Relaxed surfaces of Pt2In3 (P-3m1)

Miller indices refer to the conventional cell with roughly a = 4.6 Å, c = 22.3 Å. A slab's termination, or an adsorbate's site, needn't be the most stable one. Unless it was free, the lattice is the bulk crystal's, which may come from another functional.

A (0001) slab (12 In and 8 Pt atoms), relaxed in r2SCAN with the first 10 atoms held:
20
Lattice="4.5675 0 0 -2.2837 3.9556 0 0 0 34.9707" pbc="T T F"
Pt 2.284 1.319 11.931
In 0 0 12.941
In 2.284 1.319 14.659
Pt 0 0 15.645
In 0 2.637 16.609
Pt 2.284 1.319 17.5
In 0 0 18.526
In 2.284 1.319 20.289
Pt 0 0 21.23
In 0 2.637 22.171
In 0 0 7.07
Pt 0 2.637 8.188
In 2.284 1.319 8.963
Pt 0 0 10.112
In 0 2.637 11.012
In 0 0 23.982
Pt 0 2.637 24.902
In 2.284 1.319 25.937
Pt 0 0 26.839
In 0 2.637 27.821

A (0001) slab (12 In and 8 Pt atoms), relaxed in r2SCAN with the first 11 atoms held:
20
Lattice="4.5675 0 0 -2.2837 3.9556 0 0 0 34.9261" pbc="T T F"
In 0 0 12.755
Pt 0 2.637 13.765
In 2.284 1.319 14.622
Pt 0 0 15.641
In 0 2.637 16.66
Pt 2.284 1.319 17.517
In 0 0 18.526
In 2.284 1.319 20.244
Pt 0 0 21.23
In 0 2.637 22.194
Pt 2.284 1.319 23.086
In 0 0 7.181
Pt 0 2.637 8.158
In 2.284 1.319 9.023
Pt 0 0 10.084
In 0 2.637 10.999
In 0 0 24.112
In 2.284 1.319 25.887
Pt 0 0 26.8
In 0 2.637 27.718

A (01-13) slab (36 In and 24 Pt atoms), relaxed in r2SCAN with the first 23 atoms held:
60
Lattice="4.5675 0 0 -2.2837 25.3039 0 0 0 24.6507" pbc="T T F"
In 0 21.856 10.493
Pt 2.284 1.855 10.664
In 2.284 7.158 10.834
In 2.284 17.822 11.143
In 0 3.374 11.35
Pt 0 8.647 11.536
In 0 13.985 11.687
Pt 0 19.347 11.826
In 0 24.61 12.017
Pt 2.284 4.748 12.113
In 2.284 10.117 12.248
Pt 2.284 15.434 12.41
In 2.284 20.752 12.573
Pt 0 0.817 12.708
In 0 6.258 12.804
Pt 0 11.522 12.995
In 0 16.884 13.134
Pt 0 22.222 13.285
In 2.284 2.192 13.471
In 2.284 13.047 13.678
In 2.284 23.711 13.987
Pt 0 3.71 14.157
In 0 9.013 14.327
In 2.284 1.384 7.588
In 0 5.391 7.587
Pt 2.284 25.288 7.551
In 0 16.134 7.904
Pt 2.284 6.79 8.198
In 2.284 12.136 8.368
In 2.284 22.747 8.449
In 0 8.378 8.523
Pt 2.284 17.546 8.497
Pt 0 2.811 8.635
In 0 19.109 8.837
Pt 0 13.59 8.988
In 2.284 4.269 9.248
Pt 0 24.258 9.233
Pt 2.284 9.623 9.49
In 2.284 15.015 9.64
Pt 2.284 20.389 9.768
In 0 0.31 10.094
In 0 11.135 10.204
In 0 19.726 14.615
In 2.284 5.177 14.97
Pt 2.284 10.484 15.019
In 2.284 15.843 15.182
Pt 2.284 21.233 15.334
In 0 1.226 15.563
Pt 0 6.557 15.57
Pt 0 17.269 15.833
In 0 11.755 15.983
Pt 2.284 2.662 16.149
In 2.284 8.023 16.187
Pt 2.284 13.313 16.323
In 0 22.465 16.302
In 2.284 18.721 16.449
Pt 2.284 24.028 16.637
In 0 14.726 16.927
In 0 4.146 17.098
In 2.284 0.126 17.293

A (01-12) slab (36 In and 24 Pt atoms), relaxed in r2SCAN with the first 30 atoms held:
60
Lattice="4.5675 0 0 0 23.7077 0 0 0 26.4705" pbc="T T F"
Pt 2.284 1.32 10.899
Pt 2.284 9.218 10.9
Pt 0 13.174 10.899
Pt 2.284 17.129 10.897
In 0 2.721 11.802
In 2.284 6.54 11.849
In 0 10.625 11.801
In 2.284 14.501 11.828
In 0 18.41 11.843
In 2.284 22.308 11.862
Pt 2.284 3.968 12.759
Pt 0 7.909 12.762
Pt 2.284 19.758 12.764
Pt 0 23.699 12.768
In 2.284 1.239 13.725
In 0 5.36 13.665
In 2.284 9.258 13.684
In 0 13.167 13.699
In 2.284 17.042 13.725
In 0 21.128 13.678
Pt 0 2.64 14.628
Pt 0 10.538 14.629
Pt 2.284 14.494 14.628
Pt 0 18.449 14.626
In 2.284 4.041 15.531
In 2.284 11.945 15.53
In 0 7.86 15.577
In 0 15.821 15.557
In 2.284 19.73 15.572
In 0 23.628 15.591
Pt 0 23.649 7.542
In 2.284 1.317 7.783
In 0 21.004 8.047
In 0 5.282 8.386
Pt 0 2.575 9.03
Pt 2.284 22.378 9.052
Pt 2.284 6.576 9.199
Pt 0 18.535 9.201
In 2.284 3.915 9.841
In 0 8.101 9.769
In 2.284 19.761 9.832
In 0 15.788 9.98
In 2.284 11.846 10.1
In 0 23.589 10.103
Pt 2.284 1.335 16.44
Pt 0 5.256 16.436
Pt 2.284 9.217 16.474
Pt 0 21.094 16.469
In 2.284 6.605 17.288
In 2.284 14.511 17.44
In 0 18.416 17.404
In 2.284 22.508 17.454
In 0 2.638 17.556
In 0 10.336 17.619
Pt 2.284 11.831 18.182
Pt 0 15.83 18.279
Pt 2.284 19.876 18.323
In 0 13.139 18.979
In 2.284 17.203 19.088
In 0 20.721 19.551

A (01-18) slab (60 In and 40 Pt atoms), relaxed in r2SCAN:
100
Lattice="4.5675 0 0 0 38.7407 0 0 0 23.6175" pbc="T T F"
In 0 1.7 6.912
In 0 34.135 6.889
In 0 37.243 6.883
In 0 8.066 7.043
In 0 11.216 7.045
In 0 24.283 7.035
In 0 4.862 7.175
In 0 27.374 7.176
In 0 31.023 7.23
Pt 2.284 32.609 7.244
Pt 2.284 35.674 7.247
Pt 2.284 38.715 7.229
In 0 14.25 7.299
Pt 2.284 6.547 7.357
Pt 2.284 9.592 7.425
In 0 17.433 7.419
Pt 2.284 25.782 7.413
Pt 2.284 15.941 7.465
In 0 21.215 7.502
Pt 2.284 22.75 7.474
In 2.284 1.695 9.293
Pt 0 29.21 9.312
In 2.284 30.822 9.308
In 2.284 4.825 9.391
In 2.284 27.555 9.441
Pt 0 3.187 9.509
In 2.284 11.306 9.493
Pt 0 19.284 9.465
In 2.284 34.049 9.512
Pt 0 35.694 9.504
In 2.284 37.22 9.524
Pt 0 0.081 9.613
In 2.284 8.028 9.644
Pt 0 9.684 9.649
In 2.284 14.462 9.641
In 2.284 17.699 9.615
In 2.284 20.937 9.553
Pt 0 12.858 9.738
In 2.284 24.283 9.698
Pt 0 25.886 9.711
In 0 30.746 11.627
Pt 2.284 32.37 11.646
In 0 34.023 11.641
In 0 4.834 11.714
In 0 20.966 11.715
Pt 2.284 29.125 11.716
Pt 2.284 0.116 11.825
Pt 2.284 3.231 11.809
Pt 2.284 6.346 11.793
In 0 8.044 11.761
In 0 17.702 11.751
Pt 2.284 22.601 11.809
In 0 1.628 11.904
Pt 2.284 16.078 11.901
In 0 24.237 11.903
In 0 27.501 11.866
In 0 37.159 11.857
In 0 11.18 11.977
Pt 2.284 12.832 11.972
In 0 14.456 11.99
Pt 0 19.317 13.907
In 2.284 20.919 13.919
Pt 0 32.345 13.879
Pt 0 6.381 14.004
In 2.284 27.504 14.003
In 2.284 30.741 13.977
Pt 0 35.518 13.968
In 2.284 37.175 13.973
Pt 0 3.275 14.109
In 2.284 7.983 14.094
Pt 0 9.509 14.114
In 2.284 11.153 14.106
In 2.284 24.266 14.065
In 2.284 33.897 14.125
In 2.284 1.637 14.226
In 2.284 17.648 14.176
Pt 0 25.918 14.153
In 2.284 4.767 14.325
In 2.284 14.381 14.309
Pt 0 15.993 14.306
Pt 2.284 22.453 16.144
In 0 23.988 16.115
Pt 2.284 19.421 16.204
In 0 27.77 16.199
Pt 2.284 29.262 16.153
Pt 2.284 35.611 16.193
In 0 30.953 16.318
Pt 2.284 38.656 16.261
In 0 1.6 16.443
Pt 2.284 6.488 16.388
Pt 2.284 9.529 16.371
Pt 2.284 12.593 16.374
In 0 14.179 16.388
In 0 17.828 16.442
In 0 20.92 16.582
In 0 33.986 16.573
In 0 37.137 16.575
In 0 4.762 16.705
In 0 7.96 16.735
In 0 11.067 16.728

A (11-20) slab (60 In and 40 Pt atoms), relaxed in r2SCAN:
100
Lattice="7.9111 0 0 0 22.3488 0 0 0 23.475" pbc="T T F"
In 2.64 0.909 6.941
In 5.271 21.44 6.941
In 7.884 2.814 7.021
In 5.335 4.598 6.985
In 2.62 6.487 7.035
In 5.291 15.862 7.035
In 2.576 17.75 6.985
In 0.028 19.535 7.021
In 7.855 8.369 7.133
In 0.056 13.98 7.133
Pt 5.25 1.871 7.228
Pt 2.661 20.478 7.228
Pt 0 0 7.271
Pt 0.028 5.564 7.278
Pt 5.225 7.324 7.335
In 5.369 10.079 7.333
In 2.542 12.27 7.333
Pt 2.686 15.025 7.335
Pt 7.883 16.785 7.278
Pt 0 11.174 7.361
In 6.583 1.028 9.436
In 3.938 2.855 9.36
In 1.32 4.527 9.412
Pt 3.956 11.174 9.448
In 6.591 17.822 9.412
In 3.974 19.493 9.36
In 1.328 21.321 9.436
Pt 1.344 1.807 9.462
Pt 3.916 5.535 9.509
In 6.576 6.459 9.492
Pt 1.305 7.402 9.517
In 3.893 8.416 9.479
In 1.325 10.166 9.485
In 6.586 12.182 9.485
In 4.018 13.933 9.479
Pt 6.606 14.947 9.517
In 1.335 15.89 9.492
Pt 3.995 16.814 9.509
Pt 6.568 20.542 9.462
Pt 3.956 0 9.563
Pt 0 0 11.737
In 2.633 1.054 11.737
Pt 5.288 1.841 11.737
In 0.005 2.849 11.737
In 5.238 4.539 11.737
Pt 7.89 5.525 11.737
In 2.61 6.458 11.737
Pt 5.244 7.443 11.737
In 7.874 8.445 11.737
In 5.273 10.224 11.737
Pt 0 11.174 11.737
In 2.638 12.125 11.737
In 0.037 13.904 11.737
Pt 2.667 14.906 11.737
In 5.301 15.89 11.737
Pt 0.022 16.824 11.737
In 2.673 17.81 11.737
In 7.906 19.5 11.737
Pt 2.623 20.508 11.737
In 5.278 21.295 11.737
Pt 3.956 0 13.912
In 6.583 1.028 14.039
Pt 1.344 1.807 14.013
Pt 3.916 5.535 13.966
In 6.576 6.459 13.982
Pt 1.305 7.402 13.958
In 3.893 8.416 13.996
In 1.325 10.166 13.99
Pt 3.956 11.174 14.027
In 6.586 12.182 13.99
In 4.018 13.933 13.996
Pt 6.606 14.947 13.958
In 1.335 15.89 13.982
Pt 3.995 16.814 13.966
Pt 6.568 20.542 14.013
In 1.328 21.321 14.039
In 3.938 2.855 14.115
In 1.32 4.527 14.063
In 6.591 17.822 14.063
In 3.974 19.493 14.115
Pt 5.225 7.324 16.14
In 5.369 10.079 16.142
Pt 0 11.174 16.114
In 2.542 12.27 16.142
Pt 2.686 15.025 16.14
Pt 0 0 16.204
Pt 5.25 1.871 16.247
Pt 0.028 5.564 16.197
Pt 7.883 16.785 16.197
Pt 2.661 20.478 16.247
In 7.855 8.369 16.342
In 0.056 13.98 16.342
In 2.62 6.487 16.44
In 5.291 15.862 16.44
In 2.64 0.909 16.534
In 7.884 2.814 16.454
In 5.335 4.598 16.49
In 2.576 17.75 16.49
In 0.028 19.535 16.454
In 5.271 21.44 16.534

A (01-11) slab (36 In and 24 Pt atoms), relaxed in r2SCAN with the first 20 atoms held:
60
Lattice="4.5675 0 0 -2.2837 22.6962 0 0 0 25.6783" pbc="T T F"
In 2.284 16.702 11.065
Pt 2.284 0.689 11.221
In 0 7.373 11.377
In 0 20.544 11.724
In 2.284 11.226 12.034
Pt 0 17.882 12.195
In 0 1.923 12.342
Pt 2.284 8.48 12.52
In 0 15.044 12.697
Pt 2.284 21.768 12.846
In 2.284 5.682 13.016
Pt 0 12.382 13.169
In 2.284 19.082 13.322
Pt 2.284 2.996 13.491
In 0 9.72 13.64
Pt 2.284 16.284 13.817
In 2.284 0.145 13.995
Pt 0 6.883 14.142
In 2.284 13.539 14.303
In 0 4.22 14.613
In 0.001 16.435 7
In 2.281 7.05 7.332
In 2.286 19.851 7.74
Pt 2.283 22.546 7.677
In 2.283 1.18 8.163
Pt 2.284 17.167 8.292
In -0.002 10.463 8.359
Pt -0.003 7.694 8.646
In 2.284 14.386 8.786
Pt 0.002 21.055 8.963
In 0.001 4.943 9.115
Pt 2.282 11.703 9.335
In 0.001 18.413 9.454
Pt 0 2.245 9.567
In 2.282 8.992 9.794
Pt 0.001 15.617 9.956
In 2.284 22.107 10.198
Pt 2.285 6.15 10.281
In -0.001 12.894 10.379
In 2.283 3.459 10.628
In 0 17.47 14.881
Pt 0 1.366 15.033
In 2.284 8.083 15.205
In 2.284 21.26 15.685
In 0.002 11.867 15.934
Pt 2.285 18.604 16.106
In 2.284 2.51 16.336
Pt 0.001 9.176 16.396
In 2.287 15.823 16.648
Pt 0.001 22.452 16.714
In -0.002 6.434 17.013
Pt 2.287 13.042 16.99
Pt 0 3.672 17.32
In 0.001 19.752 17.268
In 2.286 10.342 17.549
Pt 0.005 16.978 17.453
Pt 2.282 7.561 17.784
In 0.004 14.258 17.923
In 0.002 0.912 18.011
In 2.284 4.864 18.341

A (10-10) slab (36 In and 24 Pt atoms), relaxed in r2SCAN:
60
Lattice="4.5675 0 0 0 22.3488 0 0 0 27.5252" pbc="T T F"
In 2.284 6.927 7.158
In 0 21.637 8.158
In 0 4.586 8.465
Pt 0 7.359 8.583
Pt 0 1.92 8.768
In 0 10.12 8.751
In 2.284 19.431 9.582
Pt 2.284 22.228 9.644
In 2.284 2.791 9.786
In 2.284 13.936 9.836
Pt 2.284 5.534 9.885
In 2.284 8.413 9.93
Pt 2.284 11.169 9.934
Pt 2.284 16.729 9.963
In 0 17.72 10.906
Pt 0 20.473 10.904
In 0 12.166 11.122
Pt 0 14.92 11.134
In 0 0.965 11.206
In 0 6.449 11.182
In 2.284 21.337 12.267
In 2.284 4.506 12.461
Pt 2.284 7.421 12.509
In 2.284 10.201 12.506
In 2.284 15.86 12.464
Pt 2.284 1.813 12.644
In 0 19.497 13.56
In 0 13.909 13.733
Pt 0 16.823 13.739
Pt 0 0 13.763
Pt 0 5.526 13.786
In 0 8.44 13.792
Pt 0 11.174 13.763
In 0 2.851 13.966
Pt 2.284 20.536 14.881
In 2.284 12.147 15.019
Pt 2.284 14.927 15.016
In 2.284 6.489 15.061
In 2.284 17.843 15.064
In 2.284 1.012 15.258
In 0 15.9 16.343
In 0 21.384 16.319
Pt 0 7.429 16.391
In 0 10.183 16.403
Pt 0 1.876 16.622
In 0 4.628 16.619
Pt 2.284 5.62 17.562
Pt 2.284 11.18 17.591
In 2.284 13.936 17.596
Pt 2.284 16.815 17.64
In 2.284 8.412 17.689
In 2.284 19.558 17.74
Pt 2.284 0.121 17.881
In 2.284 2.917 17.943
In 0 12.229 18.774
Pt 0 20.429 18.757
Pt 0 14.99 18.942
In 0 17.762 19.06
In 0 0.711 19.367
In 2.284 15.422 20.367

A (11-21) slab (60 In and 40 Pt atoms), relaxed in r2SCAN with the first 37 atoms held:
100
Lattice="7.9111 0 0 3.9556 22.4652 0 0 0 25.6125" pbc="T T F"
In 6.593 11.356 10.777
In 3.956 13.11 10.956
Pt 6.593 14.13 11.061
In 9.23 15.017 11.151
Pt 3.956 15.976 11.249
In 6.593 16.957 11.349
In 3.956 18.666 11.524
Pt 6.593 19.67 11.627
In 9.23 20.523 11.714
Pt 3.956 21.537 11.817
In 2.637 0.085 11.921
Pt 5.274 0.937 12.008
In 7.911 1.942 12.111
In 5.274 3.651 12.285
Pt 7.911 4.632 12.386
In 2.637 5.591 12.484
Pt 5.274 6.478 12.574
In 7.911 7.498 12.679
In 5.274 9.252 12.858
Pt 7.911 10.188 12.953
In 2.637 11.124 13.049
In 7.911 12.878 13.228
Pt 2.637 13.898 13.333
In 5.274 14.785 13.423
Pt 7.911 15.744 13.521
In 10.548 16.725 13.621
In 7.911 18.434 13.796
Pt 10.548 19.438 13.899
In 5.274 20.29 13.986
Pt 7.911 21.304 14.089
In 10.548 22.318 14.193
Pt 1.319 0.705 14.28
In 3.956 1.71 14.383
In 1.319 3.419 14.557
Pt 3.956 4.4 14.658
In 6.593 5.359 14.756
Pt 1.319 6.246 14.846
In 9.679 21.252 7.099
In 2.79 0.546 7.236
In 7.866 2.646 7.303
Pt 0.167 0.052 7.489
Pt 5.291 1.485 7.606
In 5.276 4.213 7.637
In 2.626 6.112 7.781
Pt 7.953 5.215 7.98
In 7.836 7.955 8.05
Pt 5.227 6.891 8.166
In 5.293 9.646 8.341
Pt 7.916 10.633 8.547
In 2.611 11.649 8.539
In 7.975 13.369 8.603
In 5.269 15.248 8.714
Pt 2.673 14.388 8.907
In 10.486 17.137 8.933
Pt 7.858 16.105 9.071
In 7.876 18.785 9.118
In 5.214 20.689 9.209
Pt 10.527 19.836 9.375
Pt 7.855 21.466 9.464
In 6.557 0.31 9.707
Pt 1.369 1.136 9.845
In 3.937 2.151 9.836
In 1.329 3.857 9.968
Pt 3.922 4.837 10.166
In 6.578 5.802 10.243
Pt 1.322 6.702 10.356
In 3.916 7.7 10.416
In 9.24 9.448 10.583
Pt 3.955 10.412 10.685
In 3.912 7.227 14.952
In 9.226 8.974 15.116
Pt 3.944 9.938 15.211
In 6.57 10.886 15.314
In 3.981 12.664 15.473
Pt 6.567 13.619 15.546
In 9.233 14.556 15.652
Pt 3.94 15.606 15.75
In 6.508 16.488 15.826
Pt 6.69 19.279 16.131
In 4.037 18.325 16.212
Pt 4.012 21.198 16.264
Pt 5.239 0.557 16.446
In 9.284 20.274 16.485
In 6.615 22.054 16.684
In 7.88 1.464 16.781
Pt 7.949 4.192 16.825
In 5.33 3.212 16.982
Pt 5.217 5.951 16.997
In 2.619 5.069 17.205
In 7.837 6.942 17.32
Pt 7.888 9.683 17.348
In 5.287 8.685 17.35
In 2.599 10.665 17.553
Pt 2.645 13.401 17.717
In 7.948 12.364 17.833
Pt 7.777 15.106 17.849
In 5.21 14.254 18.096
In 7.847 17.815 18.131
In 10.391 16.024 18.309
Pt 10.353 18.654 18.287

A (01-13) slab (72 In and 48 Pt atoms), relaxed in r2SCAN:
120
Lattice="9.135 0 0 -2.2837 25.3039 0 0 0 24.8208" pbc="T T F"
In 4.562 5.447 7.534
Pt 0.001 0.077 7.624
In 0.009 5.438 7.581
In 2.328 1.393 7.67
In 6.808 1.392 7.678
In 0 16.149 7.961
In 4.568 16.151 7.959
Pt 2.286 6.816 8.217
Pt 6.854 6.826 8.195
In 2.282 12.141 8.433
In 6.852 12.146 8.426
In 6.849 22.802 8.393
Pt 4.565 2.839 8.527
In 0.002 8.394 8.533
In 4.568 8.388 8.537
Pt 2.283 17.568 8.549
Pt 0.008 2.862 8.599
Pt 6.852 17.575 8.551
In 2.282 22.856 8.682
In 0.007 19.133 8.83
In 4.559 19.132 8.829
Pt -0.001 13.595 9.038
Pt 4.567 13.595 9.036
In 2.295 4.274 9.228
In 6.843 4.269 9.173
Pt -0.015 24.308 9.249
Pt 4.582 24.307 9.245
Pt 2.286 9.607 9.521
Pt 6.851 9.612 9.509
In 2.285 15.032 9.67
In 6.85 15.04 9.671
Pt 6.849 20.429 9.713
In 4.569 0.392 9.804
Pt 2.283 20.397 9.809
In -0.003 0.373 10.189
In -0.004 11.122 10.232
In 4.571 11.122 10.226
In -0.04 21.873 10.472
In 4.604 21.877 10.479
Pt 2.322 1.837 10.794
Pt 6.812 1.843 10.806
In 2.287 7.101 10.868
In 6.848 7.121 10.86
In 4.556 3.408 11.241
In 2.281 17.897 11.206
In 6.852 17.91 11.203
In 0.016 3.372 11.257
Pt -0.004 8.6 11.505
Pt 4.571 8.61 11.514
In -0.003 13.955 11.751
In 4.57 13.956 11.75
Pt -0.003 19.384 11.821
Pt 4.569 19.38 11.811
Pt 6.857 4.67 11.966
In 0.05 24.615 12.002
In 4.516 24.62 12.003
Pt 2.284 4.669 12.132
In 2.281 10.027 12.282
In 6.855 10.053 12.285
Pt 2.284 15.434 12.41
Pt 6.851 15.434 12.41
In 2.286 20.842 12.539
In 6.847 20.816 12.536
Pt 4.567 0.896 12.689
In 0.051 6.249 12.818
In 4.518 6.254 12.819
Pt -0.006 0.895 12.855
Pt -0.001 11.489 13.01
Pt 4.571 11.485 13
In -0.003 16.913 13.071
In 4.57 16.914 13.07
Pt -0.004 22.259 13.306
Pt 4.571 22.269 13.316
In 2.295 2.157 13.58
In 6.835 2.193 13.564
In 2.286 12.972 13.615
In 6.851 12.959 13.618
Pt 0.039 3.722 14.015
Pt 4.529 3.728 14.026
In 6.855 23.748 13.961
In 2.281 23.768 13.953
In -0.036 8.992 14.342
In 4.608 8.996 14.349
In 6.854 5.192 14.632
In -0.004 19.747 14.595
In 4.571 19.747 14.589
In 2.282 5.173 15.016
Pt 2.285 10.472 15.011
Pt 6.854 10.44 15.108
In 6.852 15.829 15.15
In 2.282 15.836 15.151
Pt 2.282 21.262 15.3
Pt 6.852 21.257 15.312
In 0.008 1.296 15.648
In 4.556 1.291 15.593
Pt -0.014 6.562 15.576
Pt 4.583 6.561 15.572
Pt 0 17.274 15.785
Pt 4.568 17.274 15.783
In 0.008 11.737 15.992
In 4.561 11.736 15.991
In 2.285 8.013 16.139
Pt 6.843 2.704 16.221
Pt 2.286 2.726 16.294
Pt 2.284 13.301 16.271
Pt 6.851 13.294 16.27
In -0.001 22.481 16.284
In 4.565 22.475 16.288
In 6.853 8.067 16.428
In 2.286 18.728 16.388
In 6.85 18.723 16.395
Pt 6.848 24.043 16.626
Pt 2.281 24.053 16.604
In 0 14.718 16.861
In 4.567 14.72 16.859
In 0.043 4.174 17.143
In 6.842 0.127 17.24
In 4.523 4.172 17.151
Pt 6.85 5.488 17.197
In 2.289 0.118 17.286
